Relaxed point defects in ZnGa4P4S (R3m)

Each is one defect in a periodic cell, named by the atoms that it adds and removes. Nearby atoms may have rearranged, and its site needn't be the most stable one. Unless it was free, the lattice is the bulk crystal's, which may come from another functional.

Ga in place of one S atom (Ga29P28S6Zn7, charge -3), loosely relaxed in r2SCAN:
70
Lattice="-7.6953 -6.6643 0 1.9238 -9.9965 0 0 -2.2214 15.7264" pbc="T T T"
P -5.777 -16.659 2.276
P -3.799 -13.376 2.305
P -1.939 -10.027 2.279
P -5.765 -9.95 2.301
P -3.845 -6.683 2.314
P -0.053 -6.71 2.299
P -1.914 -3.353 2.276
Ga -5.769 -14.434 3.035
Ga -3.864 -11.146 3.034
Ga 0.008 -11.126 3.036
Ga 0.036 -4.473 3.016
Ga -5.772 -7.778 3.099
Ga -1.925 -7.815 3.101
Ga -3.825 -4.465 3.099
P -5.776 -14.457 5.438
P -3.848 -11.123 5.437
P 0.005 -11.123 5.425
P 0.005 -4.471 5.422
P -5.778 -7.771 5.479
P -1.948 -7.816 5.482
P -3.83 -4.465 5.475
Ga -3.843 -15.555 6.25
Ga -5.761 -12.243 6.225
Ga -1.908 -12.23 6.214
Ga 0.006 -8.911 6.229
Ga -1.905 -5.584 6.229
Ga 0.007 -2.258 6.212
Ga -3.862 -8.919 6.256
P -3.86 -15.559 8.61
P -5.768 -12.257 8.596
P -1.902 -12.223 8.577
P -3.859 -8.914 8.624
P 0.008 -8.907 8.598
P -1.934 -5.579 8.585
P 0.003 -2.264 8.577
Ga -5.764 -16.718 9.401
Ga -3.807 -13.336 9.405
Ga -5.772 -10.047 9.399
Ga -1.906 -10.015 9.394
Ga -3.855 -6.683 9.39
Ga -0.011 -6.683 9.404
Ga -1.913 -3.364 9.38
P -5.777 -16.678 11.73
P -3.86 -13.361 11.734
P 0.001 -6.698 11.733
P -1.927 -3.362 11.74
P -5.77 -10.043 11.759
P -1.915 -10.014 11.757
P -3.871 -6.692 11.753
Ga -1.939 -14.455 12.514
Ga -3.823 -11.163 12.524
Ga 0.027 -11.135 12.517
Ga -5.802 -7.812 12.52
Ga -1.912 -7.781 12.517
Ga 0 -4.498 12.524
Ga -5.771 -14.475 12.744
S -1.863 -14.519 14.819
S -0.093 -11.179 14.822
S -3.792 -11.068 14.83
S -5.76 -7.863 14.823
S -2.003 -7.772 14.82
S -0.012 -4.357 14.827
Ga -5.797 -14.437 15.048
Zn -5.75 -12.222 15.649
Zn -0.009 -8.913 15.647
Zn -3.884 -15.566 15.66
Zn -1.965 -12.322 15.667
Zn 1.884 -12.161 15.665
Zn -3.851 -8.902 15.705
Zn -1.859 -5.571 15.661

Ga in place of one S atom (Ga29P28S6Zn7, charge +2, atomic moments summing to 0.5 μB), loosely relaxed in r2SCAN:
70
Lattice="-7.6953 -6.6643 0 1.9238 -9.9965 0 0 -2.2214 15.7264" pbc="T T T"
Zn -3.447 -13.561 0.009
Zn -5.772 -9.526 0.035
Zn -0.404 -6.885 0.041
Ga -5.777 -12.214 0.589
P -3.854 -6.669 2.25
P -5.789 -16.678 2.271
P -3.865 -13.321 2.276
P -5.778 -10.004 2.293
P -1.91 -9.999 2.268
P 0.002 -6.654 2.303
P -1.938 -3.318 2.273
Ga -5.77 -14.5 3.097
Ga -3.798 -11.084 3.096
Ga -0.001 -11.113 3.096
Ga -1.973 -7.808 3.093
Ga -5.771 -7.714 3.095
Ga -3.793 -4.48 3.091
Ga -0.045 -4.414 3.11
P -5.777 -14.438 5.441
P -3.854 -11.107 5.44
P -0.011 -11.105 5.447
P -5.779 -7.774 5.44
P -1.924 -7.77 5.438
P -3.857 -4.441 5.442
P -0.002 -4.438 5.454
Ga -3.847 -15.552 6.221
Ga -5.769 -12.225 6.217
Ga -1.924 -12.222 6.225
Ga -3.844 -8.886 6.21
Ga 0.003 -8.891 6.219
Ga -1.918 -5.556 6.223
Ga -0.003 -2.214 6.224
P -3.853 -15.551 8.583
P -5.772 -12.223 8.58
P -1.93 -12.223 8.59
P -3.848 -8.884 8.571
P -0.003 -8.883 8.583
P -1.916 -5.556 8.589
P 0.002 -2.213 8.588
Ga -5.763 -10.004 9.332
Ga -1.919 -10.002 9.338
Ga -3.841 -6.666 9.334
Ga -1.914 -3.334 9.333
Ga -5.769 -16.65 9.363
Ga -3.854 -13.341 9.361
Ga 0.022 -6.675 9.37
P -5.766 -10.003 11.709
P -1.922 -9.997 11.716
P -3.849 -6.66 11.714
P -1.917 -3.328 11.708
P -5.766 -16.649 11.753
P -3.86 -13.341 11.75
P 0.021 -6.677 11.765
Ga -1.912 -14.434 12.428
Ga -3.835 -11.12 12.432
Ga 0.014 -11.11 12.436
Ga -5.765 -7.788 12.431
Ga -1.917 -7.775 12.433
Ga 0.01 -4.45 12.431
Ga -5.75 -14.453 12.68
S -1.871 -14.434 14.78
S -3.812 -11.106 14.786
S -0.021 -11.132 14.79
S -5.789 -7.821 14.784
S -1.96 -7.752 14.788
S -0.018 -4.405 14.784
Zn -1.927 -12.255 15.693
Zn 1.89 -12.188 15.698
Zn -3.855 -8.897 15.66
Zn -1.879 -5.549 15.696

Ga in place of one S atom (Ga29P28S6Zn7, charge -2, atomic moments summing to 0.6 μB), loosely relaxed in r2SCAN:
70
Lattice="-7.6953 -6.6643 0 1.9238 -9.9965 0 0 -2.2214 15.7264" pbc="T T T"
Zn -5.854 -10.006 0.036
P -5.769 -16.676 2.274
P -3.784 -13.383 2.316
P -1.923 -10.032 2.275
P -3.838 -6.699 2.306
P -0.027 -6.703 2.33
P -1.907 -3.366 2.292
P -5.762 -9.983 2.352
Ga -5.746 -14.454 3.043
Ga 0.016 -11.135 3.043
Ga -3.834 -11.16 3.051
Ga -5.764 -7.779 3.1
Ga -1.919 -7.827 3.093
Ga -3.816 -4.483 3.102
Ga 0.026 -4.479 3.068
P -5.774 -14.46 5.437
P -3.838 -11.128 5.443
P 0.007 -11.131 5.425
P 0.002 -4.476 5.449
P -5.778 -7.78 5.472
P -1.941 -7.814 5.469
P -3.827 -4.47 5.472
Ga -3.84 -15.56 6.234
Ga -5.754 -12.246 6.223
Ga -1.904 -12.238 6.219
Ga -3.856 -8.918 6.244
Ga 0.005 -8.917 6.219
Ga -1.91 -5.591 6.236
Ga 0.006 -2.259 6.216
P -3.861 -15.567 8.594
P -5.77 -12.254 8.592
P -1.908 -12.228 8.583
P -3.858 -8.91 8.614
P -0.001 -8.909 8.589
P -1.936 -5.577 8.591
P 0.005 -2.257 8.579
Ga -5.769 -16.707 9.378
Ga -3.818 -13.347 9.382
Ga -5.769 -10.042 9.387
Ga -1.915 -10.019 9.389
Ga -3.857 -6.682 9.383
Ga -0.012 -6.686 9.383
Ga -1.912 -3.357 9.375
P -5.783 -16.692 11.712
P -3.862 -13.367 11.717
P -3.878 -6.686 11.75
P -0.013 -6.701 11.717
P -1.928 -3.355 11.741
P -5.779 -10.038 11.755
P -1.934 -10.021 11.76
Ga -1.935 -14.452 12.509
Ga -3.846 -11.172 12.516
Ga 0.016 -11.129 12.514
Ga -5.801 -7.809 12.519
Ga -1.928 -7.785 12.502
Ga -0.006 -4.499 12.507
Ga -5.779 -14.496 12.639
S -1.818 -14.46 14.819
S -3.865 -11.15 14.835
S -0.043 -11.066 14.83
S -5.763 -7.822 14.829
S -2.037 -7.781 14.818
S -0.012 -4.384 14.824
Ga -5.73 -14.478 14.974
Zn -3.787 -15.523 15.687
Zn -1.928 -12.255 15.668
Zn 1.89 -12.162 15.668
Zn -3.894 -8.949 15.699
Zn -0.077 -8.769 15.716
Zn -1.868 -5.579 15.688

Ga in place of one P atom (Ga29P27S7Zn7, charge -2), relaxed in r2SCAN:
70
Lattice="-7.6953 -6.6643 0 1.9238 -9.9965 0 0 -2.2214 15.7264" pbc="T T T"
P -5.777 -16.661 2.306
P -3.85 -13.326 2.306
P -5.778 -9.984 2.307
P -1.939 -10.004 2.31
P -3.843 -6.668 2.303
P -0.003 -6.668 2.294
P -1.924 -3.33 2.278
Ga -5.767 -14.443 3.083
Ga -3.852 -11.111 3.088
Ga 0.002 -11.114 3.079
Ga -5.766 -7.773 3.09
Ga -1.919 -7.78 3.078
Ga 0.003 -4.453 3.069
Ga -3.835 -4.444 3.068
P -1.939 -7.775 5.443
P -0.001 -4.458 5.439
P -3.84 -4.432 5.435
P -5.774 -14.437 5.453
P -3.855 -11.106 5.459
P -0.004 -11.106 5.451
P -5.779 -7.768 5.457
Ga -3.826 -15.538 6.232
Ga -5.767 -12.226 6.249
Ga -1.919 -12.218 6.241
Ga -3.851 -8.888 6.244
Ga -0.009 -8.879 6.231
Ga -1.921 -5.557 6.236
Ga 0.002 -2.246 6.229
P -3.844 -15.548 8.572
P -5.773 -12.221 8.614
P -1.924 -12.21 8.606
P -3.855 -8.889 8.61
P -0.004 -8.879 8.571
P -1.928 -5.553 8.603
P -0.01 -2.223 8.57
Ga -5.765 -16.663 9.411
Ga -3.836 -13.345 9.398
Ga -5.787 -9.993 9.399
Ga -1.906 -9.988 9.399
Ga -3.852 -6.667 9.396
Ga 0.003 -6.675 9.401
Ga -1.915 -3.33 9.396
Ga -5.775 -16.659 11.759
P -3.829 -13.308 11.768
P -0.057 -13.335 11.767
P -5.767 -10.015 11.769
P -1.943 -9.986 11.77
P -3.823 -6.712 11.769
P 0.028 -6.612 11.772
Ga -5.747 -14.463 12.508
Ga -1.934 -14.494 12.481
Ga -3.839 -11.107 12.485
Ga 0.019 -11.102 12.505
Ga -5.791 -7.775 12.514
Ga -1.866 -7.764 12.477
Ga -0.027 -4.407 12.478
S -1.948 -14.458 14.83
S -3.848 -11.099 14.831
S -1.908 -7.77 14.824
S -0.007 -4.421 14.828
S -5.776 -14.392 14.886
S -0.05 -11.13 14.884
S -5.74 -7.799 14.887
Zn -3.875 -15.566 15.705
Zn -5.773 -12.195 15.711
Zn -1.942 -12.236 15.714
Zn 1.911 -12.193 15.704
Zn -3.828 -8.889 15.711
Zn 0.018 -8.895 15.692
Zn -1.926 -5.546 15.678

Ga in place of one P atom (Ga29P27S7Zn7, charge -1, atomic moments summing to 0.6 μB), loosely relaxed in r2SCAN:
70
Lattice="-7.6953 -6.6643 0 1.9238 -9.9965 0 0 -2.2214 15.7264" pbc="T T T"
P -5.775 -16.659 2.304
P -3.846 -13.326 2.307
P -5.776 -9.99 2.308
P -1.937 -10 2.308
P -3.844 -6.67 2.302
P -0.003 -6.669 2.307
P -1.926 -3.333 2.29
Ga -5.764 -14.442 3.082
Ga -3.848 -11.112 3.088
Ga 0.002 -11.114 3.073
Ga -5.766 -7.775 3.083
Ga -1.923 -7.779 3.081
Ga 0.003 -4.454 3.072
Ga -3.837 -4.449 3.071
P -0.011 -11.107 5.444
P -5.778 -7.773 5.449
P -1.939 -7.775 5.444
P -0.001 -4.456 5.438
P -3.842 -4.438 5.439
P -5.777 -14.439 5.452
P -3.855 -11.105 5.46
Ga -3.832 -15.547 6.215
Ga -5.768 -12.226 6.238
Ga -1.923 -12.223 6.233
Ga -3.85 -8.888 6.237
Ga -0.011 -8.884 6.218
Ga -1.919 -5.556 6.23
Ga 0 -2.241 6.205
P -0.004 -2.236 8.549
P -3.845 -15.556 8.561
P -5.776 -12.222 8.61
P -1.929 -12.222 8.607
P -3.857 -8.887 8.608
P -0.012 -8.883 8.565
P -1.924 -5.552 8.604
Ga -5.774 -16.678 9.35
Ga -3.847 -13.356 9.378
Ga -5.783 -9.994 9.388
Ga -1.915 -9.998 9.378
Ga -3.848 -6.665 9.383
Ga 0.006 -6.68 9.387
Ga -1.91 -3.326 9.38
Ga -5.741 -16.689 11.701
P -3.86 -13.374 11.761
P -0.006 -13.277 11.762
P -5.765 -9.996 11.767
P -1.977 -9.998 11.757
P -3.801 -6.668 11.759
P 0.008 -6.637 11.77
Ga -1.906 -14.448 12.5
Ga -3.876 -11.146 12.5
Ga -1.899 -7.772 12.501
Ga -5.743 -7.741 12.539
Ga -0.01 -4.403 12.503
Ga -5.809 -14.451 12.596
Ga -0.043 -11.034 12.561
S -1.925 -14.444 14.83
S -3.85 -11.108 14.827
S -1.908 -7.771 14.831
S -0.003 -4.427 14.833
S -5.774 -14.409 14.911
S -0.031 -11.117 14.892
S -5.726 -7.791 14.886
Zn -5.758 -18.862 15.711
Zn -3.841 -15.566 15.715
Zn -5.771 -12.188 15.722
Zn -1.943 -12.233 15.72
Zn -3.823 -8.894 15.716
Zn 0.002 -8.891 15.722
Zn -1.921 -5.55 15.7

Ga in place of one Zn atom (Ga29P28S7Zn6, charge +1), loosely relaxed in r2SCAN:
70
Lattice="-7.6953 -6.6643 0 1.9238 -9.9965 0 0 -2.2214 15.7264" pbc="T T T"
Zn -1.951 -10.026 -0.001
Zn -3.824 -6.683 -0.001
Zn -0.003 -6.629 0.002
P -5.779 -16.66 2.31
P -3.847 -13.322 2.301
P -5.78 -10 2.299
P -1.936 -9.992 2.303
P -3.848 -6.663 2.302
P -0.007 -6.661 2.305
P -1.931 -3.337 2.301
Ga -5.766 -14.406 3.084
Ga -3.848 -11.109 3.088
Ga -0.032 -11.129 3.083
Ga -5.738 -7.797 3.083
Ga -1.919 -7.777 3.089
Ga -3.848 -4.448 3.087
Ga 0 -4.446 3.089
P -5.776 -14.442 5.452
P -3.852 -11.103 5.456
P -0.003 -11.102 5.452
P -5.781 -7.773 5.452
P -1.929 -7.773 5.457
P -3.852 -4.44 5.454
P -0.007 -4.445 5.457
Ga -3.842 -15.552 6.227
Ga -5.77 -12.221 6.225
Ga -1.923 -12.22 6.227
Ga -3.844 -8.887 6.231
Ga 0.001 -8.885 6.23
Ga -1.924 -5.556 6.233
Ga 0.002 -2.228 6.226
P -3.851 -15.55 8.603
P -5.776 -12.221 8.601
P -1.923 -12.216 8.604
P -3.847 -8.884 8.609
P -0.005 -8.879 8.608
P -1.929 -5.552 8.61
P 0.001 -2.22 8.603
Ga -5.768 -16.661 9.367
Ga -3.843 -13.332 9.369
Ga -5.764 -10.004 9.366
Ga -1.915 -10.003 9.38
Ga -3.846 -6.668 9.38
Ga 0.003 -6.661 9.382
Ga -1.917 -3.333 9.372
P -5.771 -16.654 11.753
P -3.85 -13.329 11.751
P -0.008 -13.328 11.757
P -5.767 -10.002 11.753
P -1.915 -9.997 11.769
P -3.859 -6.666 11.769
P -0.005 -6.656 11.771
Ga -5.766 -14.435 12.508
Ga -1.925 -14.444 12.512
Ga -3.834 -11.115 12.506
Ga 0.021 -11.116 12.496
Ga -5.779 -7.79 12.493
Ga -1.92 -7.778 12.512
Ga 0.004 -4.43 12.489
S -1.938 -14.451 14.832
S -5.79 -14.427 14.829
S -3.839 -11.099 14.826
S -1.929 -7.773 14.83
S -0.001 -4.409 14.848
S 0.024 -11.129 14.857
S -5.811 -7.79 14.852
Zn -3.873 -15.518 15.724
Zn -5.733 -12.221 15.722
Zn -1.958 -5.563 15.724
Ga -0.002 -2.226 15.724

S in place of one P atom (Ga64P63S17Zn16, charge +1), relaxed in r2SCAN:
160
Lattice="-15.3906 0 0 -7.6953 -13.3287 0 -7.6953 4.4429 15.7264" pbc="T T T"
P -21.154 -10.001 2.289
P -17.313 -9.998 2.299
P -13.471 -9.995 2.299
P -9.632 -9.999 2.289
P -19.236 -6.665 2.299
P -15.39 -6.668 2.3
P -11.543 -6.663 2.298
P -7.693 -6.663 2.298
P -17.303 -3.338 2.289
P -13.475 -3.339 2.288
P -9.618 -3.333 2.296
P -5.77 -3.333 2.298
S -15.392 0.003 2.3
P -11.543 0.011 2.289
P -7.696 -0.001 2.298
P -3.851 0.012 2.289
Ga -19.231 -11.101 3.088
Ga -15.392 -11.109 3.081
Ga -11.556 -11.101 3.088
Ga -23.09 -11.014 3.107
Ga -21.163 -7.767 3.081
Ga -17.315 -7.777 3.081
Ga -13.465 -7.775 3.081
Ga -9.616 -7.765 3.081
Ga -15.39 -4.456 3.088
Ga -19.244 -4.445 3.081
Ga -11.534 -4.444 3.082
Ga -7.695 -4.442 3.081
Ga -17.396 -1.156 3.109
Ga -13.391 -1.156 3.104
Ga -9.615 -1.118 3.082
Ga -5.778 -1.118 3.081
P -23.087 -11.116 5.459
P -19.237 -11.105 5.456
P -15.392 -11.105 5.454
P -11.548 -11.104 5.456
P -21.161 -7.774 5.453
P -17.316 -7.774 5.454
P -13.469 -7.775 5.454
P -9.623 -7.775 5.452
P -19.237 -4.443 5.453
P -15.391 -4.445 5.456
P -11.546 -4.443 5.454
P -7.697 -4.441 5.455
P -17.306 -1.104 5.459
P -13.477 -1.105 5.456
P -9.62 -1.107 5.454
P -5.772 -1.107 5.453
Ga -23.087 -8.877 6.225
Ga -19.238 -8.883 6.233
Ga -15.393 -8.885 6.23
Ga -11.547 -8.882 6.233
Ga -21.164 -5.552 6.23
Ga -17.316 -5.555 6.233
Ga -13.467 -5.556 6.233
Ga -9.62 -5.553 6.23
Ga -19.246 -2.224 6.225
Ga -15.391 -2.231 6.233
Ga -11.538 -2.223 6.225
Ga -7.696 -2.22 6.23
Ga -17.326 1.118 6.233
Ga -13.459 1.116 6.233
Ga -9.617 1.113 6.232
Ga -5.776 1.113 6.233
P -23.09 -8.885 8.599
P -19.242 -8.883 8.607
P -15.395 -8.883 8.606
P -11.546 -8.883 8.607
P -21.163 -5.552 8.605
P -9.626 -5.552 8.605
P -17.317 -5.55 8.607
P -13.471 -5.55 8.607
P -19.24 -2.217 8.599
P -15.393 -2.218 8.603
P -11.548 -2.218 8.599
P -7.699 -2.215 8.605
P -17.318 1.114 8.603
P -13.471 1.113 8.603
P -9.623 1.114 8.606
P -5.774 1.115 8.607
Ga -25.013 -9.993 9.379
Ga -21.167 -9.993 9.378
Ga -17.318 -9.993 9.38
Ga -13.472 -9.992 9.381
Ga -23.09 -6.661 9.374
Ga -19.24 -6.662 9.381
Ga -15.394 -6.662 9.38
Ga -11.549 -6.662 9.382
Ga -21.166 -3.329 9.374
Ga -17.318 -3.328 9.377
Ga -13.47 -3.329 9.379
Ga -9.623 -3.329 9.375
Ga -19.242 0.002 9.378
Ga -15.395 0.004 9.377
Ga -11.547 0.002 9.378
Ga -7.699 0.007 9.382
P -25.007 -9.994 11.756
P -21.163 -9.994 11.755
P -17.314 -9.996 11.762
P -13.465 -9.997 11.762
P -23.085 -6.664 11.752
P -19.235 -6.665 11.761
P -15.39 -6.663 11.762
P -11.545 -6.665 11.762
P -21.162 -3.332 11.752
P -17.316 -3.331 11.755
P -13.464 -3.331 11.756
P -9.618 -3.332 11.753
P -19.238 -0.002 11.755
P -15.39 0.001 11.753
P -11.541 -0.002 11.755
P -7.695 0.004 11.762
Ga -25.007 -7.774 12.514
Ga -21.162 -7.774 12.514
Ga -17.311 -7.776 12.516
Ga -13.468 -7.776 12.517
Ga -23.084 -4.443 12.512
Ga -19.239 -4.442 12.513
Ga -15.39 -4.438 12.51
Ga -11.54 -4.442 12.515
Ga -21.161 -1.112 12.514
Ga -17.312 -1.11 12.514
Ga -13.466 -1.11 12.514
Ga -9.617 -1.113 12.515
Ga -19.232 2.219 12.511
Ga -15.389 2.221 12.515
Ga -11.545 2.219 12.511
Ga -7.694 2.225 12.517
S -28.855 -7.777 14.849
S -25.005 -7.778 14.83
S -21.159 -7.776 14.83
S -17.308 -7.776 14.85
S -26.928 -4.444 14.832
S -23.081 -4.445 14.83
S -19.236 -4.444 14.83
S -15.388 -4.441 14.828
S -25.004 -1.112 14.832
S -21.156 -1.113 14.831
S -17.309 -1.113 14.829
S -13.461 -1.113 14.83
S -23.081 2.225 14.85
S -19.23 2.218 14.828
S -15.384 2.219 14.83
S -11.541 2.219 14.828
Zn -15.386 -8.885 15.646
Zn -25.002 -5.557 15.711
Zn -21.159 -5.556 15.711
Zn -17.311 -5.539 15.701
Zn -13.464 -5.54 15.7
Zn -23.079 -2.227 15.711
Zn -19.23 -2.223 15.71
Zn -15.384 -2.219 15.71
Zn -11.538 -2.224 15.711
Zn -21.143 1.101 15.699
Zn -17.304 1.105 15.708
Zn -13.464 1.104 15.71
Zn -9.627 1.103 15.701
Zn -19.22 4.432 15.7
Zn -15.385 4.437 15.71
Zn -11.552 4.433 15.701

P in place of one Ga atom (Ga63P65S16Zn16, charge +2), relaxed in r2SCAN:
160
Lattice="-15.3906 0 0 -7.6953 -13.3287 0 -7.6953 4.4429 15.7264" pbc="T T T"
P -21.174 -9.986 2.301
P -17.311 -9.995 2.301
P -13.465 -9.998 2.301
P -9.603 -9.983 2.304
P -19.223 -6.678 2.293
P -15.386 -6.667 2.301
P -11.557 -6.671 2.294
P -17.336 -3.331 2.303
P -13.448 -3.329 2.302
P -15.393 -0.002 2.3
P -11.54 -0.02 2.302
P -7.697 0.02 2.294
P -3.855 -0.022 2.303
P -7.694 -6.554 2.355
P -9.523 -3.386 2.354
P -5.868 -3.388 2.354
Ga -23.085 -11.113 3.095
Ga -19.227 -11.103 3.089
Ga -15.389 -11.087 3.097
Ga -11.548 -11.106 3.088
Ga -21.109 -7.776 3.123
Ga -17.296 -7.784 3.094
Ga -13.479 -7.787 3.096
Ga -9.671 -7.77 3.121
Ga -19.218 -4.495 3.121
Ga -15.391 -4.453 3.087
Ga -11.565 -4.488 3.123
P -7.696 -4.444 3.094
Ga -17.313 -1.113 3.094
Ga -13.472 -1.111 3.094
Ga -9.591 -1.065 3.121
Ga -5.804 -1.069 3.121
P -7.698 -4.442 5.343
P -23.087 -11.111 5.465
P -19.245 -11.111 5.46
P -15.391 -11.102 5.468
P -11.538 -11.109 5.46
P -21.157 -7.794 5.474
P -17.31 -7.777 5.467
P -13.471 -7.776 5.468
P -9.621 -7.794 5.472
P -19.221 -4.437 5.472
P -15.392 -4.433 5.459
P -11.562 -4.433 5.474
P -17.314 -1.109 5.465
P -13.471 -1.108 5.464
P -9.637 -1.097 5.472
P -5.758 -1.099 5.473
Ga -19.22 -8.899 6.25
Ga -11.559 -8.896 6.249
Ga -21.121 -5.577 6.203
Ga -17.295 -5.562 6.249
Ga -13.488 -5.56 6.248
Ga -9.665 -5.579 6.204
Ga -15.392 -2.216 6.246
Ga -7.699 -2.171 6.204
Ga -17.313 1.11 6.244
Ga -13.471 1.109 6.246
Ga -9.623 1.133 6.25
Ga -5.77 1.131 6.248
Ga -23.084 -8.903 6.252
Ga -15.391 -8.885 6.258
Ga -19.226 -2.214 6.252
Ga -11.56 -2.211 6.253
P -23.088 -8.887 8.618
P -19.241 -8.889 8.618
P -15.392 -8.883 8.633
P -11.544 -8.886 8.617
P -21.184 -5.541 8.576
P -17.315 -5.548 8.617
P -13.473 -5.547 8.617
P -9.603 -5.541 8.577
P -19.239 -2.217 8.618
P -15.395 -2.217 8.616
P -11.549 -2.217 8.619
P -7.699 -2.242 8.577
P -17.317 1.113 8.614
P -13.471 1.113 8.616
P -9.627 1.114 8.618
P -5.77 1.114 8.617
Ga -25.012 -9.999 9.39
Ga -21.164 -9.999 9.392
Ga -17.317 -9.995 9.405
Ga -13.466 -9.995 9.403
Ga -23.088 -6.665 9.378
Ga -19.247 -6.659 9.363
Ga -15.393 -6.659 9.403
Ga -11.54 -6.657 9.363
Ga -21.162 -3.328 9.378
Ga -17.315 -3.327 9.391
Ga -13.475 -3.326 9.392
Ga -9.625 -3.329 9.379
Ga -19.237 0.006 9.391
Ga -15.395 0.003 9.386
Ga -11.551 0.005 9.392
Ga -7.699 -0.005 9.362
P -19.242 -6.661 11.745
P -11.537 -6.661 11.744
P -7.694 -0.007 11.743
P -25.009 -9.996 11.767
P -21.161 -9.996 11.769
P -23.084 -6.662 11.753
P -15.39 -6.654 11.784
P -21.163 -3.334 11.753
P -17.314 -3.332 11.769
P -13.466 -3.333 11.769
P -9.616 -3.334 11.754
P -19.238 0.001 11.768
P -15.389 0 11.765
P -11.542 0 11.769
P -21.153 3.327 11.784
P -9.626 3.327 11.785
Ga -25.008 -7.771 12.51
Ga -21.16 -7.772 12.513
Ga -17.319 -7.772 12.521
Ga -13.46 -7.772 12.519
Ga -23.084 -4.443 12.514
Ga -19.24 -4.445 12.513
Ga -15.389 -4.429 12.541
Ga -11.538 -4.445 12.512
Ga -21.164 -1.114 12.512
Ga -17.313 -1.111 12.511
Ga -13.464 -1.112 12.512
Ga -9.614 -1.114 12.513
Ga -19.226 2.215 12.539
Ga -15.39 2.221 12.51
Ga -11.553 2.214 12.541
Ga -7.694 2.213 12.52
S -28.848 -7.774 14.84
S -25.008 -7.769 14.828
S -21.159 -7.772 14.831
S -17.317 -7.774 14.842
S -26.924 -4.446 14.83
S -23.08 -4.445 14.829
S -19.237 -4.446 14.831
S -25.002 -1.117 14.83
S -21.164 -1.115 14.83
S -17.322 -1.115 14.842
S -13.458 -1.115 14.843
S -23.083 2.212 14.84
S -15.39 2.233 14.842
S -15.386 -4.409 14.875
S -19.207 2.204 14.873
S -11.569 2.201 14.874
Zn -26.923 -8.884 15.711
Zn -23.086 -8.858 15.7
Zn -19.24 -8.886 15.712
Zn -28.845 -5.553 15.71
Zn -24.998 -5.552 15.711
Zn -21.161 -5.554 15.712
Zn -17.316 -5.553 15.714
Zn -26.911 -2.235 15.699
Zn -23.081 -2.232 15.711
Zn -19.259 -2.235 15.701
Zn -15.392 -2.172 15.696
Zn -25.005 1.098 15.713
Zn -21.159 1.1 15.711
Zn -17.272 1.087 15.696
Zn -13.51 1.088 15.696
Zn -7.69 4.438 15.71
